Relaxed structures from a DFT study of interstitial C at the Σ3 (112)[1-10] symmetric tilt grain boundary in CsCl-type RuAl

They can include metastable forms and reference structures, such as a clean host or a free molecule. Learned potentials proposed many of the starting structures, and made any amorphous part.

A periodic cell (88 Al, 1 C and 88 Ru atoms), relaxed in r2SCAN with the first 24 atoms held:
177
Lattice="8.4373 5.1668 0 -8.4373 5.1668 0 0 0 27.0687" pbc="T T T"
Al 1.055 0.953 0
Ru -3.164 3.517 0
Ru 1.055 3.517 0
Ru 5.273 3.517 0
Al -3.164 6.119 0
Al 1.055 6.119 0
Al 5.273 6.119 0
Ru 1.055 8.684 0
Ru -5.273 5.135 1.256
Ru -1.054 5.135 1.256
Ru 3.164 5.135 1.256
Ru 7.382 5.135 1.256
Al -1.054 2.572 1.362
Al 3.164 2.572 1.362
Al -1.055 7.739 1.362
Al 3.164 7.739 1.362
Al -1.054 2.572 25.707
Al 3.164 2.572 25.707
Al -1.055 7.739 25.707
Al 3.164 7.739 25.707
Ru -5.273 5.135 25.813
Ru -1.054 5.135 25.813
Ru 3.164 5.135 25.813
Ru 7.382 5.135 25.813
Ru 1.055 1.674 2.454
Al -3.163 4.263 2.514
Al 1.056 4.261 2.511
Al 5.274 4.263 2.513
Ru -3.163 6.841 2.453
Ru 1.055 6.841 2.452
Ru 5.275 6.842 2.453
Al 1.055 9.43 2.513
Al -1.052 0.869 3.742
Ru -5.27 3.448 3.733
Ru -1.051 3.447 3.735
Ru 3.167 3.447 3.734
Al -5.27 6.036 3.742
Al -1.053 6.036 3.74
Al 3.168 6.036 3.738
Ru -1.052 8.614 3.734
Al -3.158 2.561 4.913
Al 1.06 2.561 4.916
Ru -7.376 5.153 4.924
Ru -3.157 5.152 4.926
Ru 1.061 5.15 4.918
Ru 5.279 5.152 4.923
Al -3.159 7.728 4.914
Al 1.06 7.727 4.911
Ru -1.047 1.728 6.163
Al -5.264 4.312 6.162
Al -1.042 4.313 6.163
Al 3.172 4.312 6.161
Ru -5.265 6.894 6.163
Ru -1.048 6.895 6.16
Ru 3.173 6.894 6.155
Al -1.047 9.48 6.162
Al 1.066 5.995 7.336
Al 1.064 0.834 7.355
Ru -3.148 3.42 7.354
Ru 1.068 3.415 7.36
Ru 5.283 3.42 7.356
Al -3.152 6.003 7.357
Al 5.284 6.002 7.352
Ru 1.065 8.584 7.351
Al -1.037 2.584 8.608
Al 3.18 2.584 8.609
Ru -5.259 5.163 8.591
Ru -1.038 5.16 8.592
Ru 3.178 5.158 8.588
Ru 7.393 5.159 8.595
Al -1.047 7.752 8.601
Al 3.185 7.751 8.589
Ru 1.072 6.851 9.747
Ru 1.073 1.69 9.787
Al -3.143 4.278 9.77
Al 1.077 4.267 9.783
Al 5.288 4.274 9.779
Ru -3.145 6.866 9.789
Ru 5.291 6.863 9.781
Al 1.067 9.435 9.765
Al -1.033 0.884 11.017
Ru -5.244 3.473 11.034
Al -5.256 6.048 11.021
Al 3.174 6.044 11.004
Al -1.019 6.054 11.017
Ru -1.036 3.476 11.069
Ru 3.188 3.465 11.071
Ru -1.045 8.632 11.07
Al 1.088 7.692 12.063
Al 1.068 2.543 12.161
Al -3.145 2.592 12.152
Ru -7.366 5.127 12.244
Ru -3.116 5.206 12.235
Ru 5.286 5.194 12.245
Al -3.147 7.756 12.181
Ru 1.068 5.149 12.254
Ru -1.039 1.683 13.531
Al -1.051 4.243 13.537
Al -5.188 4.294 13.458
Al 3.173 4.255 13.521
Ru 3.203 6.849 13.508
Ru -5.278 6.856 13.534
Al -1.066 9.458 13.508
Ru -1.011 6.865 13.594
Al 1.34 8.127 14.624
Ru -3.207 5.214 14.785
Ru 5.287 5.205 14.803
Ru -7.378 5.349 14.791
Ru 1.027 5.335 14.838
Al -3.149 2.603 14.875
Al 1.061 2.705 14.879
Al -3.203 7.783 14.907
C 0.025 6.945 15.395
Ru -5.216 3.549 16.006
Ru -1.061 3.455 15.996
Ru 3.146 3.551 15.992
Al 3.196 6.119 16.045
Ru -1.013 8.597 15.954
Al -1.062 0.9 16.056
Al -5.285 6.127 16.066
Al -1.341 5.863 16.234
Ru 1 6.943 17.186
Ru 1.041 1.762 17.272
Al -3.177 4.304 17.331
Al 1.034 4.325 17.289
Al 5.262 4.332 17.284
Ru -3.224 6.94 17.314
Ru 5.272 6.91 17.272
Al 1.078 9.533 17.253
Ru 7.38 5.167 18.445
Al -1.068 2.595 18.475
Al 3.122 2.648 18.477
Ru -5.283 5.208 18.479
Ru -1.059 5.17 18.546
Ru 3.132 5.224 18.457
Al -1.083 7.771 18.492
Al 3.16 7.798 18.456
Al 1.038 0.865 19.705
Ru -3.175 3.442 19.727
Ru 1.031 3.458 19.716
Ru 5.253 3.453 19.71
Al -3.182 6.032 19.733
Al 1.052 6.045 19.712
Al 5.268 6.026 19.698
Ru 1.046 8.611 19.675
Ru -1.065 1.739 20.908
Al -5.293 4.336 20.903
Al -1.071 4.321 20.948
Al 3.151 4.343 20.897
Ru -5.29 6.921 20.911
Ru -1.063 6.912 20.915
Ru 3.161 6.921 20.903
Al -1.062 9.496 20.895
Ru -7.394 5.171 22.141
Ru 1.049 5.176 22.147
Ru 5.265 5.169 22.14
Al 1.051 7.752 22.14
Al -3.169 2.576 22.16
Al 1.042 2.581 22.155
Ru -3.182 5.17 22.154
Al -3.173 7.746 22.152
Al -1.064 0.879 23.328
Ru -5.28 3.46 23.336
Ru -1.061 3.456 23.348
Ru 3.157 3.462 23.334
Al -5.287 6.049 23.33
Al -1.064 6.047 23.332
Al 3.158 6.05 23.326
Ru -1.06 8.626 23.333
Ru 1.05 1.683 24.616
Al -3.169 4.271 24.559
Al 1.052 4.273 24.556
Al 5.27 4.271 24.553
Ru -3.17 6.85 24.616
Ru 5.268 6.848 24.618
Ru 1.051 6.851 24.613
Al 1.051 9.439 24.553

A slab (88 Al, 1 C and 88 Ru atoms, net moment 6.1 μB), relaxed in r2SCAN with the first 24 atoms held:
177
Lattice="8.4373 5.1668 0 -8.4373 5.1668 0 0 0 38.54" pbc="T T F"
Al -1.054 2.571 17.3
Al 3.165 2.571 17.3
Al -1.054 7.738 17.3
Al 3.165 7.738 17.3
Ru -5.272 5.135 17.399
Ru -1.054 5.135 17.399
Ru 3.165 5.136 17.399
Ru 7.383 5.135 17.399
Al 1.055 0.956 18.665
Ru -3.163 3.521 18.657
Ru 1.055 3.522 18.657
Ru 5.274 3.521 18.657
Al -3.163 6.123 18.665
Al 1.055 6.123 18.665
Al 5.274 6.123 18.665
Ru 1.055 8.688 18.657
Ru -5.272 5.139 19.915
Ru -1.054 5.139 19.915
Ru 3.165 5.139 19.915
Ru 7.383 5.139 19.915
Al -1.054 2.576 20.02
Al 3.165 2.576 20.02
Al -1.054 7.743 20.02
Al 3.165 7.743 20.02
Al -3.165 2.477 6.499
Al 1.054 2.477 6.499
Ru -7.38 5.082 6.529
Ru -3.161 5.082 6.529
Ru 1.057 5.082 6.529
Ru 5.276 5.082 6.529
Al -3.165 7.644 6.499
Al 1.054 7.644 6.499
Ru -5.274 3.549 7.521
Ru -1.055 3.548 7.521
Ru 3.164 3.549 7.521
Ru -1.055 8.715 7.521
Al -1.052 0.948 7.648
Al -5.271 6.115 7.648
Al -1.052 6.115 7.648
Al 3.166 6.115 7.648
Ru 1.056 1.722 8.864
Al -3.163 4.295 8.901
Al 1.055 4.295 8.901
Al 5.274 4.295 8.901
Ru -3.162 6.889 8.864
Ru 1.056 6.889 8.864
Ru 5.275 6.889 8.864
Al 1.055 9.461 8.901
Al -1.053 2.616 10.022
Al 3.166 2.616 10.022
Al -1.053 7.782 10.022
Al 3.166 7.782 10.022
Ru -5.272 5.186 10.065
Ru -1.054 5.186 10.065
Ru 3.165 5.186 10.065
Ru 7.383 5.186 10.065
Al 1.056 0.852 11.297
Ru -3.163 3.433 11.286
Ru 1.055 3.433 11.286
Ru 5.274 3.433 11.286
Al -3.163 6.019 11.297
Al 1.056 6.019 11.297
Al 5.275 6.019 11.297
Ru 1.055 8.6 11.286
Ru -1.054 1.73 12.478
Al -5.273 4.315 12.492
Al -1.054 4.315 12.492
Al 3.164 4.315 12.492
Ru -5.272 6.896 12.478
Ru -1.054 6.896 12.478
Ru 3.165 6.896 12.478
Al -1.054 9.482 12.492
Al -3.163 2.566 13.734
Al 1.056 2.566 13.734
Ru -7.383 5.157 13.729
Ru -3.164 5.157 13.729
Ru 1.054 5.157 13.729
Ru 5.273 5.157 13.729
Al -3.163 7.733 13.734
Al 1.056 7.733 13.734
Al -1.056 0.875 14.909
Ru 3.164 3.45 14.921
Ru -5.273 3.45 14.921
Ru -1.054 3.45 14.921
Al -5.275 6.041 14.909
Al -1.056 6.042 14.909
Al 3.162 6.041 14.908
Ru -1.054 8.617 14.921
Al -3.164 4.267 16.141
Al 1.054 4.267 16.141
Al 5.273 4.267 16.141
Al 1.054 9.434 16.141
Ru 1.054 1.681 16.205
Ru -3.165 6.847 16.205
Ru 1.054 6.847 16.205
Ru 5.272 6.847 16.204
Ru 1.054 1.689 21.118
Ru -3.165 6.855 21.119
Ru 1.054 6.856 21.118
Ru 5.273 6.855 21.119
Al -3.164 4.276 21.177
Al 1.054 4.275 21.176
Al 5.273 4.276 21.177
Al 1.054 9.443 21.177
Al -1.055 0.877 22.402
Ru -5.273 3.458 22.397
Ru -1.055 3.457 22.395
Ru 3.164 3.456 22.395
Al -5.275 6.044 22.402
Al -1.056 6.044 22.401
Al 3.163 6.043 22.401
Ru -1.056 8.625 22.397
Al -3.163 2.582 23.591
Al 1.055 2.581 23.589
Ru -7.383 5.17 23.596
Ru -3.165 5.171 23.595
Ru 1.054 5.169 23.591
Ru 5.273 5.171 23.594
Al -3.164 7.749 23.591
Al 1.054 7.746 23.585
Ru -1.053 1.736 24.827
Al -5.27 4.322 24.831
Al -1.053 4.32 24.824
Al 3.163 4.321 24.823
Ru -5.273 6.904 24.827
Ru -1.055 6.903 24.825
Ru 3.166 6.904 24.824
Al -1.058 9.488 24.831
Al 1.056 0.855 26.033
Ru -3.159 3.443 26.048
Ru 1.056 3.438 26.044
Ru 5.269 3.442 26.049
Al -3.164 6.027 26.032
Al 1.056 6.021 26.023
Al 5.276 6.028 26.032
Ru 1.056 8.604 26.035
Al -1.059 7.758 27.25
Al 3.171 7.758 27.25
Al -1.044 2.591 27.259
Al 3.156 2.591 27.26
Ru -5.267 5.175 27.266
Ru -1.056 5.17 27.252
Ru 3.168 5.17 27.251
Ru 7.379 5.175 27.266
Ru 1.056 1.715 28.479
Al -3.163 4.338 28.509
Al 1.057 4.329 28.484
Al 5.276 4.338 28.509
Ru -3.175 6.908 28.467
Ru 1.056 6.896 28.45
Ru 5.288 6.909 28.467
Al 1.056 9.476 28.458
Al -1.065 6.041 29.635
Al 3.178 6.042 29.633
Al -1.063 0.868 29.7
Ru -5.269 3.461 29.667
Ru -1.06 3.46 29.685
Ru 3.172 3.46 29.687
Al -5.263 6.036 29.699
Ru -1.057 8.627 29.668
Al 1.056 2.793 30.79
Al -3.149 2.644 30.903
Al -3.174 7.81 30.903
Al 1.056 7.824 30.87
Ru -7.381 5.152 30.983
Ru -3.143 5.252 30.998
Ru 1.056 5.332 30.979
Ru 5.251 5.252 30.999
Al -5.197 4.23 32.024
Al -1.031 4.259 32.033
Al 3.141 4.257 32.037
Ru -1.048 6.832 32.011
Ru 3.161 6.829 32.009
Al -1.13 9.4 32.024
Ru -0.826 1.677 32.146
Ru -5.497 6.843 32.146
C 1.057 1.428 32.368

A slab (88 Al and 88 Ru atoms, net moment 9.6 μB), relaxed in r2SCAN with the first 24 atoms held:
176
Lattice="8.4373 5.1668 0 -8.4373 5.1668 0 0 0 38.54" pbc="T T F"
Al -1.054 2.571 17.3
Al 3.165 2.571 17.3
Al -1.054 7.738 17.3
Al 3.165 7.738 17.3
Ru -5.272 5.135 17.399
Ru -1.054 5.135 17.399
Ru 3.165 5.136 17.399
Ru 7.383 5.135 17.399
Al 1.055 0.956 18.665
Ru -3.163 3.521 18.657
Ru 1.055 3.522 18.657
Ru 5.274 3.521 18.657
Al -3.163 6.123 18.665
Al 1.055 6.123 18.665
Al 5.274 6.123 18.665
Ru 1.055 8.688 18.657
Ru -5.272 5.139 19.915
Ru -1.054 5.139 19.915
Ru 3.165 5.139 19.915
Ru 7.383 5.139 19.915
Al -1.054 2.576 20.02
Al 3.165 2.576 20.02
Al -1.054 7.743 20.02
Al 3.165 7.743 20.02
Al -3.165 2.477 6.499
Al 1.054 2.477 6.499
Ru -7.38 5.082 6.529
Ru -3.161 5.082 6.529
Ru 1.058 5.082 6.529
Ru 5.276 5.082 6.529
Al -3.165 7.644 6.499
Al 1.054 7.644 6.499
Ru -5.274 3.548 7.522
Ru -1.055 3.548 7.522
Ru 3.163 3.549 7.522
Ru -1.055 8.715 7.522
Al -1.052 0.948 7.648
Al -5.271 6.115 7.648
Al -1.052 6.115 7.648
Al 3.166 6.115 7.648
Ru 1.056 1.722 8.864
Al -3.163 4.295 8.901
Al 1.055 4.295 8.901
Al 5.274 4.295 8.901
Ru -3.162 6.889 8.864
Ru 1.056 6.889 8.864
Ru 5.275 6.889 8.864
Al 1.056 9.462 8.901
Al -1.053 2.616 10.022
Al 3.166 2.616 10.022
Al -1.053 7.782 10.022
Al 3.166 7.782 10.022
Ru -5.272 5.186 10.065
Ru -1.054 5.186 10.065
Ru 3.165 5.186 10.065
Ru 7.383 5.186 10.065
Al 1.056 0.852 11.297
Ru -3.163 3.433 11.286
Ru 1.055 3.433 11.286
Ru 5.274 3.433 11.286
Al -3.163 6.019 11.297
Al 1.056 6.019 11.297
Al 5.275 6.019 11.297
Ru 1.055 8.6 11.286
Ru -1.053 1.729 12.478
Al -5.273 4.315 12.492
Al -1.054 4.315 12.492
Al 3.164 4.315 12.492
Ru -5.272 6.896 12.478
Ru -1.053 6.896 12.478
Ru 3.165 6.896 12.478
Al -1.054 9.482 12.492
Al -3.163 2.566 13.734
Al 1.056 2.566 13.734
Ru -7.383 5.157 13.729
Ru -3.164 5.157 13.729
Ru 1.054 5.157 13.729
Ru 5.273 5.157 13.729
Al -3.163 7.733 13.734
Al 1.056 7.733 13.734
Al -1.056 0.875 14.909
Ru -5.273 3.45 14.921
Ru -1.054 3.45 14.921
Ru 3.165 3.45 14.921
Al -5.275 6.041 14.909
Al -1.056 6.041 14.909
Al 3.162 6.041 14.908
Ru -1.054 8.617 14.921
Al -3.164 4.267 16.141
Al 1.054 4.267 16.141
Al 5.273 4.267 16.141
Al 1.054 9.434 16.141
Ru 1.054 1.681 16.205
Ru -3.165 6.847 16.205
Ru 1.054 6.847 16.205
Ru 5.272 6.847 16.205
Ru 1.054 1.69 21.119
Ru -3.165 6.856 21.119
Ru 1.054 6.857 21.119
Ru 5.272 6.856 21.119
Al -3.164 4.277 21.177
Al 1.054 4.277 21.177
Al 5.273 4.277 21.177
Al 1.054 9.444 21.177
Al -1.056 0.877 22.4
Ru -5.273 3.457 22.395
Ru -1.055 3.457 22.395
Ru 3.164 3.457 22.395
Al -5.275 6.044 22.4
Al -1.056 6.044 22.4
Al 3.162 6.044 22.4
Ru -1.055 8.624 22.395
Al -3.164 2.584 23.592
Al 1.055 2.584 23.592
Ru -7.383 5.172 23.595
Ru -3.164 5.172 23.595
Ru 1.054 5.172 23.595
Ru 5.273 5.172 23.595
Al -3.164 7.751 23.592
Al 1.055 7.751 23.592
Ru -1.054 1.735 24.823
Al -5.273 4.318 24.824
Al -1.054 4.318 24.823
Al 3.164 4.318 24.823
Ru -5.273 6.902 24.823
Ru -1.054 6.902 24.824
Ru 3.165 6.902 24.824
Al -1.054 9.485 24.824
Al 1.056 0.861 26.032
Ru -3.163 3.443 26.049
Ru 1.056 3.444 26.049
Ru 5.274 3.443 26.049
Al -3.163 6.027 26.032
Al 1.056 6.028 26.032
Al 5.275 6.027 26.032
Ru 1.056 8.61 26.049
Al -1.053 2.589 27.25
Al 3.165 2.589 27.25
Ru -5.272 5.167 27.255
Ru -1.054 5.167 27.254
Ru 3.165 5.167 27.254
Ru 7.384 5.167 27.255
Al -1.053 7.756 27.25
Al 3.165 7.756 27.25
Ru 1.056 1.742 28.466
Al -3.162 4.338 28.51
Al 1.056 4.338 28.51
Al 5.275 4.338 28.51
Ru -3.163 6.909 28.466
Ru 1.056 6.909 28.466
Ru 5.274 6.909 28.466
Al 1.056 9.505 28.51
Al -1.054 0.859 29.639
Al -5.273 6.025 29.638
Al -1.054 6.026 29.637
Al 3.165 6.025 29.637
Ru -5.272 3.452 29.677
Ru -1.054 3.453 29.676
Ru 3.165 3.453 29.677
Ru -1.054 8.62 29.677
Al -3.162 2.673 30.886
Al 1.055 2.676 30.885
Al -3.163 7.84 30.885
Al 1.056 7.843 30.884
Ru -7.383 5.277 31.018
Ru -3.164 5.275 31.016
Ru 1.054 5.277 31.017
Ru 5.272 5.275 31.016
Ru -1.053 1.642 32.01
Al -5.273 4.204 32.042
Al -1.056 4.204 32.041
Al 3.163 4.203 32.042
Ru -5.273 6.808 32.009
Ru -1.053 6.808 32.008
Ru 3.164 6.808 32.008
Al -1.058 9.371 32.042
